Relaxed structures from a DFT study of Pd at the Σ3 (112)[1-10] symmetric tilt grain boundary in bcc Mo

They can include metastable forms and reference structures, such as a clean host or a free molecule. Learned potentials proposed many of the starting structures, and made any amorphous part.

A periodic cell (119 Mo and 1 Pd atoms), relaxed in r2SCAN with the first 18 atoms held:
120
Lattice="8.9117 0 0 4.4559 8.186 0 0 0 25.8702" pbc="T T T"
Mo 2.228 0.467 0
Mo 6.684 0.467 0
Mo 2.228 3.196 0
Mo 6.684 3.196 0
Mo 6.684 5.924 0
Mo 11.14 5.924 0
Mo 4.456 2.271 1.358
Mo 8.912 2.271 1.358
Mo 4.456 5 1.358
Mo 8.912 5 1.358
Mo 4.456 7.728 1.358
Mo 8.912 7.728 1.358
Mo 4.456 2.271 24.513
Mo 8.912 2.271 24.513
Mo 4.456 5 24.513
Mo 8.912 5 24.513
Mo 4.456 7.728 24.513
Mo 8.912 7.728 24.513
Mo 2.226 1.378 2.614
Mo 6.683 1.378 2.614
Mo 6.682 4.107 2.613
Mo 11.138 4.107 2.614
Mo 6.684 6.835 2.612
Mo 11.137 6.835 2.611
Mo 4.453 0.459 3.899
Mo 8.909 0.458 3.903
Mo 4.453 3.186 3.901
Mo 8.909 3.19 3.899
Mo 4.453 5.916 3.899
Mo 8.909 5.915 3.905
Mo 2.222 2.289 5.183
Mo 6.681 2.289 5.183
Mo 6.678 5.017 5.182
Mo 11.137 5.017 5.181
Mo 6.68 7.745 5.184
Mo 11.135 7.745 5.185
Mo 4.451 1.385 6.475
Mo 8.908 1.391 6.467
Mo 4.451 4.119 6.473
Mo 8.907 4.107 6.487
Mo 4.452 6.84 6.466
Mo 8.908 6.84 6.47
Mo 2.224 0.484 7.763
Mo 6.68 0.485 7.764
Mo 2.217 3.219 7.764
Mo 6.686 3.218 7.764
Mo 6.684 5.942 7.763
Mo 11.131 5.942 7.764
Mo 4.45 2.324 9.025
Mo 4.449 7.75 8.998
Mo 8.906 7.769 9.045
Mo 8.906 2.285 9.081
Mo 4.45 5.036 9.054
Mo 8.906 5.062 9.059
Mo 2.251 1.414 10.318
Mo 6.646 1.414 10.319
Mo 6.68 4.127 10.326
Mo 11.13 4.126 10.327
Mo 6.636 6.87 10.355
Mo 11.173 6.868 10.355
Mo 4.448 0.5 11.559
Pd 8.903 0.535 11.572
Mo 4.447 3.217 11.597
Mo 8.903 3.289 11.585
Mo 4.448 5.916 11.602
Mo 8.903 5.99 11.591
Mo 2.178 2.244 12.902
Mo 6.714 2.242 12.902
Mo 6.677 4.973 12.954
Mo 11.126 4.973 12.954
Mo 6.686 7.669 12.975
Mo 11.119 7.671 12.973
Mo 4.447 0.417 14.269
Mo 8.903 0.414 14.254
Mo 4.447 3.132 14.284
Mo 8.903 3.161 14.302
Mo 4.447 5.873 14.306
Mo 8.903 5.869 14.299
Mo 2.208 1.327 15.547
Mo 6.688 1.326 15.547
Mo 6.676 6.788 15.541
Mo 11.132 6.787 15.541
Mo 2.22 4.049 15.55
Mo 6.676 4.048 15.55
Mo 4.45 2.244 16.825
Mo 8.906 2.242 16.824
Mo 4.45 4.974 16.834
Mo 8.906 4.98 16.84
Mo 4.449 7.7 16.833
Mo 8.905 7.712 16.827
Mo 2.223 0.431 18.111
Mo 6.679 0.431 18.111
Mo 2.223 3.16 18.115
Mo 6.678 3.16 18.115
Mo 6.679 5.888 18.112
Mo 11.133 5.887 18.113
Mo 4.451 1.343 19.399
Mo 8.907 1.341 19.402
Mo 4.452 4.069 19.4
Mo 8.907 4.069 19.4
Mo 4.452 6.802 19.402
Mo 8.907 6.803 19.403
Mo 2.224 2.255 20.693
Mo 6.679 2.254 20.693
Mo 6.68 4.985 20.693
Mo 11.136 4.985 20.694
Mo 6.68 7.712 20.694
Mo 11.136 7.711 20.694
Mo 4.453 0.435 21.974
Mo 8.909 0.437 21.973
Mo 4.453 3.164 21.973
Mo 8.909 3.164 21.973
Mo 4.453 5.892 21.971
Mo 8.909 5.891 21.973
Mo 2.227 1.365 23.259
Mo 6.683 1.365 23.258
Mo 2.227 4.093 23.26
Mo 6.682 4.093 23.26
Mo 6.682 6.822 23.259
Mo 11.139 6.823 23.259

A periodic cell (119 Mo and 1 Pd atoms), relaxed in r2SCAN with the first 18 atoms held:
120
Lattice="8.9117 0 0 4.4559 8.186 0 0 0 25.8702" pbc="T T T"
Mo 2.228 0.467 0
Mo 6.684 0.467 0
Mo 2.228 3.196 0
Mo 6.684 3.196 0
Mo 6.684 5.924 0
Mo 11.14 5.924 0
Mo 4.456 2.271 1.358
Mo 8.912 2.271 1.358
Mo 4.456 5 1.358
Mo 8.912 5 1.358
Mo 4.456 7.728 1.358
Mo 8.912 7.728 1.358
Mo 4.456 2.271 24.513
Mo 8.912 2.271 24.513
Mo 4.456 5 24.513
Mo 8.912 5 24.513
Mo 4.456 7.728 24.513
Mo 8.912 7.728 24.513
Mo 2.227 1.373 2.613
Mo 6.683 1.372 2.613
Mo 6.682 4.101 2.612
Mo 11.138 4.102 2.613
Mo 6.683 6.83 2.614
Mo 11.138 6.829 2.613
Mo 4.454 0.448 3.897
Mo 8.907 0.448 3.897
Mo 4.453 3.178 3.901
Mo 8.909 3.177 3.9
Mo 4.453 5.907 3.9
Mo 8.909 5.907 3.9
Mo 2.223 2.27 5.18
Mo 6.679 2.272 5.181
Mo 6.679 4.999 5.18
Mo 11.135 5.003 5.181
Mo 6.679 7.73 5.181
Mo 11.135 7.731 5.184
Mo 4.451 1.369 6.473
Mo 8.907 1.369 6.473
Mo 4.45 4.098 6.47
Mo 8.907 4.098 6.47
Mo 4.453 6.824 6.47
Mo 8.905 6.824 6.47
Mo 2.223 0.453 7.747
Mo 6.679 0.459 7.759
Mo 2.223 3.193 7.764
Mo 6.679 3.188 7.764
Mo 6.679 5.918 7.762
Mo 11.135 5.916 7.775
Mo 4.447 2.284 9.039
Mo 8.909 2.284 9.039
Mo 4.444 5.014 9.043
Mo 8.91 5.014 9.043
Mo 4.451 7.747 9.045
Mo 8.904 7.747 9.045
Mo 2.218 1.365 10.299
Mo 6.675 1.364 10.332
Mo 2.22 4.076 10.344
Mo 6.676 4.09 10.316
Mo 6.675 6.816 10.335
Mo 11.131 6.833 10.341
Mo 4.424 0.479 11.598
Mo 8.924 0.48 11.596
Mo 4.45 3.207 11.59
Mo 8.897 3.208 11.591
Mo 4.441 5.92 11.571
Mo 8.908 5.92 11.57
Pd 2.219 2.155 12.938
Mo 6.672 2.263 12.939
Mo 6.672 4.968 12.938
Mo 11.128 5.015 12.937
Mo 6.67 7.586 12.94
Mo 11.13 7.738 12.938
Mo 4.422 0.469 14.274
Mo 8.924 0.468 14.275
Mo 4.451 3.196 14.283
Mo 8.896 3.195 14.282
Mo 4.439 5.908 14.3
Mo 8.908 5.909 14.299
Mo 6.675 1.357 15.542
Mo 2.218 4.068 15.528
Mo 6.675 6.808 15.538
Mo 11.13 6.826 15.531
Mo 2.218 1.357 15.576
Mo 6.675 4.083 15.559
Mo 4.446 2.276 16.833
Mo 8.907 2.276 16.833
Mo 4.443 5.006 16.83
Mo 8.911 5.006 16.829
Mo 4.45 7.739 16.828
Mo 8.904 7.739 16.828
Mo 2.222 0.447 18.125
Mo 6.678 0.452 18.113
Mo 2.222 3.186 18.108
Mo 6.678 3.181 18.109
Mo 6.678 5.911 18.111
Mo 11.134 5.909 18.096
Mo 4.451 1.365 19.399
Mo 8.907 1.364 19.399
Mo 4.45 4.093 19.402
Mo 8.907 4.093 19.402
Mo 4.453 6.819 19.402
Mo 8.905 6.818 19.401
Mo 2.223 2.267 20.693
Mo 6.679 2.269 20.692
Mo 6.679 4.996 20.692
Mo 11.135 5 20.691
Mo 6.68 7.727 20.691
Mo 11.135 7.729 20.688
Mo 4.454 0.445 21.974
Mo 8.907 0.445 21.974
Mo 4.452 3.175 21.971
Mo 8.909 3.175 21.971
Mo 4.453 5.904 21.971
Mo 8.909 5.904 21.972
Mo 2.227 1.371 23.258
Mo 6.683 1.37 23.259
Mo 6.683 4.099 23.259
Mo 11.139 4.099 23.259
Mo 6.683 6.828 23.257
Mo 11.138 6.827 23.258

A periodic cell (119 Mo and 1 Pd atoms), relaxed in r2SCAN with the first 18 atoms held:
120
Lattice="8.9117 0 0 4.4559 8.186 0 0 0 25.8702" pbc="T T T"
Mo 2.228 0.467 0
Mo 6.684 0.467 0
Mo 2.228 3.196 0
Mo 6.684 3.196 0
Mo 6.684 5.924 0
Mo 11.14 5.924 0
Mo 4.456 2.271 1.358
Mo 8.912 2.271 1.358
Mo 4.456 5 1.358
Mo 8.912 5 1.358
Mo 4.456 7.728 1.358
Mo 8.912 7.728 1.358
Mo 4.456 2.271 24.513
Mo 8.912 2.271 24.513
Mo 4.456 5 24.513
Mo 8.912 5 24.513
Mo 4.456 7.728 24.513
Mo 8.912 7.728 24.513
Mo 2.227 1.372 2.614
Mo 6.683 1.372 2.612
Mo 6.683 4.1 2.613
Mo 11.139 4.102 2.614
Mo 6.683 6.83 2.614
Mo 11.139 6.828 2.618
Mo 4.454 0.449 3.901
Mo 8.909 0.45 3.901
Mo 4.452 3.179 3.898
Mo 8.91 3.179 3.898
Mo 4.456 5.907 3.898
Mo 8.908 5.906 3.898
Mo 2.224 2.272 5.176
Mo 6.68 2.271 5.183
Mo 6.68 5.002 5.182
Mo 11.136 4.992 5.193
Mo 6.68 7.725 5.173
Mo 11.136 7.728 5.178
Mo 4.453 1.366 6.469
Mo 8.907 1.366 6.469
Mo 4.445 4.097 6.47
Mo 8.914 4.098 6.469
Mo 4.449 6.822 6.47
Mo 8.911 6.822 6.47
Mo 2.223 0.443 7.716
Mo 6.679 3.197 7.749
Mo 6.68 0.451 7.759
Mo 2.225 3.162 7.793
Mo 6.68 5.912 7.766
Mo 11.135 5.939 7.772
Mo 4.495 2.296 9.018
Mo 8.862 2.295 9.018
Mo 4.444 5.014 9.037
Mo 8.913 5.014 9.037
Mo 4.485 7.763 9.065
Mo 8.871 7.764 9.064
Mo 6.677 1.348 10.325
Pd 2.221 1.392 10.334
Mo 6.677 4.068 10.337
Mo 11.132 4.136 10.314
Mo 6.677 6.77 10.328
Mo 11.132 6.832 10.333
Mo 8.938 3.149 11.55
Mo 4.413 3.151 11.548
Mo 4.471 0.429 11.617
Mo 8.88 0.429 11.615
Mo 4.448 5.908 11.581
Mo 8.902 5.909 11.579
Mo 6.674 2.254 12.93
Mo 6.673 4.968 12.931
Mo 11.129 4.995 12.934
Mo 6.673 7.716 12.919
Mo 2.219 2.281 12.979
Mo 11.13 7.698 12.955
Mo 4.451 0.45 14.296
Mo 8.899 0.451 14.296
Mo 4.439 3.181 14.278
Mo 8.91 3.183 14.278
Mo 4.449 5.908 14.294
Mo 8.9 5.908 14.293
Mo 2.22 1.353 15.538
Mo 6.676 1.359 15.542
Mo 6.676 4.078 15.545
Mo 6.676 6.814 15.543
Mo 11.132 4.088 15.557
Mo 11.133 6.811 15.556
Mo 4.449 2.279 16.831
Mo 8.907 2.28 16.831
Mo 4.453 5.007 16.829
Mo 8.902 5.006 16.828
Mo 4.451 7.737 16.833
Mo 8.905 7.737 16.833
Mo 2.223 0.455 18.111
Mo 6.679 0.456 18.113
Mo 2.223 3.183 18.109
Mo 6.679 3.184 18.112
Mo 6.679 5.913 18.112
Mo 11.134 5.913 18.118
Mo 4.451 1.363 19.403
Mo 8.908 1.363 19.404
Mo 4.453 4.091 19.403
Mo 8.907 4.091 19.403
Mo 4.452 6.819 19.402
Mo 8.907 6.819 19.401
Mo 2.224 2.27 20.693
Mo 6.68 2.27 20.693
Mo 6.68 4.999 20.693
Mo 11.136 4.998 20.693
Mo 6.68 7.728 20.693
Mo 11.136 7.729 20.695
Mo 4.453 0.445 21.973
Mo 8.91 0.445 21.973
Mo 4.454 3.175 21.973
Mo 8.909 3.175 21.973
Mo 4.453 5.904 21.973
Mo 8.909 5.904 21.973
Mo 2.227 1.371 23.259
Mo 6.683 1.37 23.26
Mo 6.683 4.099 23.259
Mo 11.139 4.099 23.26
Mo 6.683 6.827 23.26
Mo 11.139 6.828 23.26

A slab (119 Mo and 1 Pd atoms), relaxed in r2SCAN with the first 18 atoms held:
120
Lattice="8.9117 0 0 4.4559 8.186 0 0 0 37.14" pbc="T T F"
Mo 4.454 2.361 16.59
Mo 8.91 2.361 16.59
Mo 4.454 5.09 16.59
Mo 8.91 5.09 16.59
Mo 4.454 7.818 16.59
Mo 8.91 7.818 16.59
Mo 2.226 0.507 17.919
Mo 6.682 0.507 17.919
Mo 2.226 3.236 17.919
Mo 6.682 3.236 17.919
Mo 6.682 5.965 17.919
Mo 11.138 5.965 17.919
Mo 4.454 2.205 19.281
Mo 8.91 2.205 19.281
Mo 4.454 4.934 19.281
Mo 8.91 4.934 19.281
Mo 4.454 7.663 19.281
Mo 8.91 7.663 19.281
Pd 8.905 0.39 6.427
Mo 4.452 0.514 6.516
Mo 4.449 3.222 6.511
Mo 8.908 3.251 6.527
Mo 4.453 5.812 6.489
Mo 8.906 6.002 6.54
Mo 2.268 1.445 7.59
Mo 6.634 1.445 7.591
Mo 6.707 4.15 7.593
Mo 11.108 4.152 7.593
Mo 6.638 6.882 7.582
Mo 11.176 6.881 7.583
Mo 4.453 2.397 8.897
Mo 8.91 2.373 8.854
Mo 4.455 5.1 8.867
Mo 8.909 5.154 8.877
Mo 4.452 7.837 8.935
Mo 8.909 7.854 8.88
Mo 2.216 0.55 10.146
Mo 6.692 0.55 10.145
Mo 2.213 3.279 10.16
Mo 6.694 3.278 10.16
Mo 6.686 6.006 10.161
Mo 11.133 6.005 10.161
Mo 4.453 1.446 11.482
Mo 8.91 1.456 11.493
Mo 4.454 4.179 11.485
Mo 8.909 4.172 11.474
Mo 4.454 6.903 11.479
Mo 8.91 6.911 11.489
Mo 6.68 7.801 12.75
Mo 11.138 7.801 12.749
Mo 2.222 2.343 12.753
Mo 6.685 2.344 12.753
Mo 6.678 5.075 12.754
Mo 11.141 5.075 12.754
Mo 4.454 0.538 14.036
Mo 8.909 0.531 14.032
Mo 4.454 3.263 14.035
Mo 8.91 3.267 14.035
Mo 4.454 5.994 14.039
Mo 8.91 5.995 14.03
Mo 2.227 1.452 15.311
Mo 6.683 1.452 15.311
Mo 6.682 4.181 15.311
Mo 11.138 4.18 15.31
Mo 6.683 6.91 15.316
Mo 11.136 6.908 15.315
Mo 2.227 1.325 20.534
Mo 6.683 1.325 20.534
Mo 2.227 4.054 20.533
Mo 6.682 4.054 20.533
Mo 6.683 6.783 20.534
Mo 11.138 6.783 20.534
Mo 4.455 0.398 21.832
Mo 8.911 0.398 21.832
Mo 4.455 3.127 21.832
Mo 8.911 3.126 21.832
Mo 4.455 5.855 21.832
Mo 8.911 5.855 21.832
Mo 2.228 2.227 23.103
Mo 6.684 2.227 23.103
Mo 6.684 4.955 23.103
Mo 11.139 4.956 23.103
Mo 6.683 7.684 23.103
Mo 11.14 7.684 23.103
Mo 4.456 1.304 24.397
Mo 8.912 1.304 24.397
Mo 4.456 4.032 24.397
Mo 8.912 4.032 24.397
Mo 4.456 6.761 24.397
Mo 8.912 6.761 24.397
Mo 2.228 0.409 25.66
Mo 6.684 0.409 25.66
Mo 2.228 3.137 25.66
Mo 6.684 3.137 25.66
Mo 6.684 5.866 25.661
Mo 11.14 5.866 25.661
Mo 4.456 2.235 26.988
Mo 8.912 2.235 26.988
Mo 4.456 4.964 26.988
Mo 8.912 4.964 26.988
Mo 4.456 7.693 26.988
Mo 8.912 7.693 26.988
Mo 2.228 1.352 28.266
Mo 6.684 1.352 28.266
Mo 2.228 4.081 28.266
Mo 6.684 4.081 28.266
Mo 6.684 6.81 28.266
Mo 11.14 6.81 28.266
Mo 4.456 0.368 29.558
Mo 8.912 0.368 29.557
Mo 4.456 3.097 29.558
Mo 8.912 3.097 29.558
Mo 4.456 5.825 29.558
Mo 8.912 5.825 29.558
Mo 2.229 2.173 30.635
Mo 6.684 2.173 30.635
Mo 6.684 4.902 30.635
Mo 11.14 4.902 30.635
Mo 6.684 7.63 30.635
Mo 11.14 7.63 30.635

A slab (120 Mo and 1 Pd atoms), relaxed in r2SCAN with the first 18 atoms held:
121
Lattice="8.9117 0 0 4.4559 8.186 0 0 0 37.14" pbc="T T F"
Mo 4.454 2.361 16.59
Mo 8.91 2.361 16.59
Mo 4.454 5.09 16.59
Mo 8.91 5.09 16.59
Mo 4.454 7.818 16.59
Mo 8.91 7.818 16.59
Mo 2.226 0.507 17.919
Mo 6.682 0.507 17.919
Mo 2.226 3.236 17.919
Mo 6.682 3.236 17.919
Mo 6.682 5.965 17.919
Mo 11.138 5.965 17.919
Mo 4.454 2.205 19.281
Mo 8.91 2.205 19.281
Mo 4.454 4.934 19.281
Mo 8.91 4.934 19.281
Mo 4.454 7.663 19.281
Mo 8.91 7.663 19.281
Pd 2.224 2.332 5.233
Mo 4.417 0.503 6.489
Mo 8.945 0.501 6.491
Mo 4.471 3.232 6.499
Mo 8.889 3.233 6.498
Mo 4.468 5.945 6.507
Mo 8.893 5.946 6.509
Mo 11.136 4.142 7.546
Mo 2.225 1.368 7.639
Mo 6.68 1.405 7.568
Mo 6.681 4.146 7.586
Mo 6.681 6.865 7.605
Mo 11.137 6.875 7.576
Mo 4.452 2.391 8.879
Mo 8.912 2.391 8.879
Mo 4.453 5.119 8.876
Mo 8.912 5.119 8.877
Mo 4.446 7.849 8.882
Mo 8.918 7.848 8.883
Mo 6.682 0.544 10.15
Mo 11.138 5.995 10.15
Mo 2.227 0.532 10.191
Mo 2.226 3.276 10.156
Mo 6.683 3.272 10.158
Mo 6.682 6.003 10.168
Mo 4.455 1.451 11.487
Mo 8.909 1.451 11.487
Mo 4.454 4.18 11.485
Mo 8.91 4.179 11.485
Mo 4.449 6.905 11.484
Mo 8.915 6.905 11.485
Mo 11.138 7.8 12.747
Mo 2.226 2.345 12.757
Mo 6.682 2.34 12.752
Mo 6.682 5.068 12.753
Mo 11.138 5.07 12.751
Mo 6.682 7.8 12.751
Mo 4.455 0.535 14.034
Mo 8.91 0.535 14.034
Mo 4.454 3.265 14.035
Mo 8.911 3.265 14.035
Mo 4.454 5.994 14.035
Mo 8.91 5.994 14.036
Mo 2.226 1.451 15.311
Mo 6.682 1.451 15.311
Mo 6.682 4.18 15.311
Mo 11.138 4.181 15.313
Mo 6.682 6.907 15.313
Mo 11.138 6.908 15.31
Mo 2.227 1.326 20.534
Mo 6.683 1.326 20.534
Mo 2.227 4.054 20.534
Mo 6.683 4.055 20.534
Mo 6.683 6.784 20.534
Mo 11.139 6.783 20.534
Mo 4.455 0.399 21.832
Mo 8.911 0.399 21.832
Mo 4.455 3.128 21.832
Mo 8.911 3.128 21.832
Mo 4.455 5.856 21.832
Mo 8.911 5.856 21.832
Mo 2.228 2.228 23.104
Mo 6.684 2.228 23.103
Mo 6.684 4.957 23.103
Mo 11.14 4.957 23.103
Mo 6.684 7.685 23.104
Mo 11.14 7.685 23.103
Mo 4.456 1.305 24.397
Mo 8.912 1.305 24.397
Mo 4.456 4.033 24.397
Mo 8.912 4.034 24.397
Mo 4.456 6.762 24.397
Mo 8.912 6.762 24.397
Mo 2.228 0.41 25.66
Mo 6.684 0.41 25.66
Mo 2.228 3.138 25.66
Mo 6.684 3.138 25.661
Mo 6.684 5.867 25.661
Mo 11.14 5.867 25.661
Mo 4.456 2.237 26.988
Mo 8.912 2.237 26.988
Mo 4.456 4.965 26.988
Mo 8.912 4.965 26.988
Mo 4.456 7.694 26.988
Mo 8.912 7.694 26.988
Mo 2.229 1.354 28.266
Mo 6.684 1.354 28.266
Mo 2.229 4.082 28.266
Mo 6.684 4.082 28.266
Mo 6.684 6.811 28.266
Mo 11.14 6.811 28.266
Mo 4.456 0.37 29.558
Mo 8.912 0.37 29.558
Mo 4.456 3.098 29.558
Mo 8.912 3.098 29.558
Mo 4.456 5.827 29.558
Mo 8.912 5.827 29.558
Mo 2.229 2.175 30.635
Mo 6.685 2.175 30.635
Mo 6.685 4.903 30.635
Mo 11.14 4.903 30.635
Mo 6.685 7.632 30.635
Mo 11.14 7.632 30.635
